Relaxed crystal structures

Sr2HoIrO6 (C2/m), relaxed in r2SCAN:
{"group": "C2/m", "cell": {"a": 9.932, "b": 5.76, "c": 5.837, "beta": 125.11}, "sites": [["Sr", "4i", 0.2466, 0, 0.7373], ["Ho", "2a", 0, 0, 0], ["Ir", "2d", 0, 0.5, 0.5], ["O", "4i", 0.2662, 0, 0.1912], ["O", "8j", 0.0411, 0.2615, 0.3068]]}

Sr2CaIrO6 (P21/c), relaxed in r2SCAN:
{"group": "P2_1/c", "cell": {"a": 5.748, "b": 5.855, "c": 9.97, "beta": 124.9}, "sites": [["Sr", "4e", 0.2591, 0.0439, 0.7497], ["Ca", "2a", 0, 0, 0], ["Ir", "2d", 0.5, 0, 0.5], ["O", "4e", 0.1937, 0.0231, 0.2715], ["O", "4e", 0.2687, 0.6891, 0.0386], ["O", "4e", 0.3588, 0.2304, 0.0439]]}

Sr2NiIrO6 (I4/m), relaxed in r2SCAN:
{"group": "I4/m", "cell": {"a": 5.514, "c": 7.94}, "sites": [["Sr", "4d", 0, 0.5, 0.25], ["Ni", "2a", 0, 0, 0], ["Ir", "2b", 0, 0, 0.5], ["O", "4e", 0, 0, 0.2564], ["O", "8h", 0.2169, 0.294, 0]]}

NaLa2IrO6 (P21/c), relaxed in r2SCAN:
{"group": "P2_1/c", "cell": {"a": 5.587, "b": 5.917, "c": 9.695, "beta": 123.53}, "sites": [["Na", "2a", 0, 0, 0], ["La", "4e", 0.2295, 0.066, 0.7442], ["Ir", "2d", 0.5, 0, 0.5], ["O", "4e", 0.1554, 0.1765, 0.4491], ["O", "4e", 0.2793, 0.7245, 0.4438], ["O", "4e", 0.3669, 0.0394, 0.2636]]}

LiLa2IrO6 (P21/c), relaxed in r2SCAN:
{"group": "P2_1/c", "cell": {"a": 5.535, "b": 5.626, "c": 9.568, "beta": 124.25}, "sites": [["Li", "2a", 0, 0, 0], ["La", "4e", 0.237, 0.0504, 0.746], ["Ir", "2d", 0.5, 0, 0.5], ["O", "4e", 0.167, 0.1991, 0.4562], ["O", "4e", 0.2662, 0.7201, 0.4586], ["O", "4e", 0.3333, 0.0164, 0.2542]]}

Gd2MgIrO6 (P21/c), relaxed in r2SCAN:
{"group": "P2_1/c", "cell": {"a": 5.352, "b": 5.703, "c": 9.351, "beta": 125.06}, "sites": [["Gd", "4e", 0.2704, 0.0707, 0.7475], ["Mg", "2a", 0, 0, 0], ["Ir", "2d", 0.5, 0, 0.5], ["O", "4e", 0.1427, 0.0352, 0.2527], ["O", "4e", 0.2464, 0.6991, 0.0569], ["O", "4e", 0.3715, 0.2024, 0.0561]]}

La2MgIrO6 (P21/c), relaxed in r2SCAN:
{"group": "P2_1/c", "cell": {"a": 5.596, "b": 5.646, "c": 9.603, "beta": 125.13}, "sites": [["La", "4e", 0.2382, 0.0417, 0.7486], ["Mg", "2a", 0, 0, 0], ["Ir", "2d", 0.5, 0, 0.5], ["O", "4e", 0.1621, 0.211, 0.4536], ["O", "4e", 0.252, 0.7161, 0.4577], ["O", "4e", 0.3333, 0.017, 0.2526]]}
